Relaxed crystal structures

Er2MgSe4 (Fd-3m), relaxed in r2SCAN+rVV10:
{"group": "Fd-3m", "origin": 2, "cell": {"a": 11.488}, "sites": [["Er", "16c", 0, 0, 0], ["Mg", "8b", 0.375, 0.375, 0.375], ["Se", "32e", 0.2452, 0.2452, 0.2452]]}

Mg2SnSe4 (Pnma), relaxed in r2SCAN+rVV10:
{"group": "Pnma", "cell": {"a": 13.61, "b": 7.88, "c": 6.517}, "sites": [["Mg", "4a", 0, 0, 0], ["Mg", "4c", 0.2314, 0.25, 0.5006], ["Sn", "4c", 0.4116, 0.25, 0.92], ["Se", "4c", 0.0782, 0.25, 0.7562], ["Se", "4c", 0.4076, 0.25, 0.3032], ["Se", "8d", 0.1694, 0.5018, 0.239]]}

Sm2MgSe4 (Fd-3m), relaxed in r2SCAN+rVV10:
{"group": "Fd-3m", "origin": 2, "cell": {"a": 11.757}, "sites": [["Sm", "16c", 0, 0, 0], ["Mg", "8b", 0.375, 0.375, 0.375], ["Se", "32e", 0.2471, 0.2471, 0.2471]]}

MgSc2Se4 (Fd-3m), relaxed in r2SCAN+rVV10:
{"group": "Fd-3m", "origin": 2, "cell": {"a": 11.135}, "sites": [["Mg", "8a", 0.125, 0.125, 0.125], ["Sc", "16d", 0.5, 0.5, 0.5], ["Se", "32e", 0.2574, 0.2574, 0.2574]]}

Mg4Se3S (R3m), relaxed in r2SCAN+rVV10:
{"group": "R3m", "cell": {"a": 4.14, "c": 40.621}, "sites": [["Mg", "3a", 0, 0, 0], ["Mg", "3a", 0, 0, 0.2483], ["Mg", "3a", 0, 0, 0.4965], ["Mg", "3a", 0, 0, 0.7447], ["Se", "3a", 0, 0, 0.1851], ["Se", "3a", 0, 0, 0.4334], ["Se", "3a", 0, 0, 0.9368], ["S", "3a", 0, 0, 0.6845]]}

Mg2TeSe (R3m), relaxed in r2SCAN+rVV10:
{"group": "R3m", "cell": {"a": 4.368, "c": 21.47}, "sites": [["Mg", "3a", 0, 0, 0], ["Mg", "3a", 0, 0, 0.4874], ["Te", "3a", 0, 0, 0.617], ["Se", "3a", 0, 0, 0.1196]]}

MgZnSe2 (P-4m2), relaxed in r2SCAN+rVV10:
{"group": "P-4m2", "cell": {"a": 4.08, "c": 5.817}, "sites": [["Mg", "1a", 0, 0, 0], ["Zn", "1c", 0.5, 0.5, 0.5], ["Se", "2g", 0, 0.5, 0.2629]]}

Mg2SiSe4 (Pnma), relaxed in r2SCAN+rVV10:
{"group": "Pnma", "cell": {"a": 13.326, "b": 7.786, "c": 6.236}, "sites": [["Mg", "4a", 0, 0, 0], ["Mg", "4c", 0.2317, 0.25, 0.493], ["Si", "4c", 0.4113, 0.25, 0.9043], ["Se", "4c", 0.0686, 0.25, 0.7435], ["Se", "4c", 0.4077, 0.25, 0.2648], ["Se", "8d", 0.1677, 0.5203, 0.2484]]}

Mg2In2Se5 (P-3m1), relaxed in r2SCAN+rVV10:
{"group": "P-3m1", "cell": {"a": 4.021, "c": 16.431}, "sites": [["Mg", "2d", "1/3", "2/3", 0.0957], ["In", "2d", "1/3", "2/3", 0.6714], ["Se", "1a", 0, 0, 0], ["Se", "2d", "1/3", "2/3", 0.404], ["Se", "2d", "1/3", "2/3", 0.8233]]}
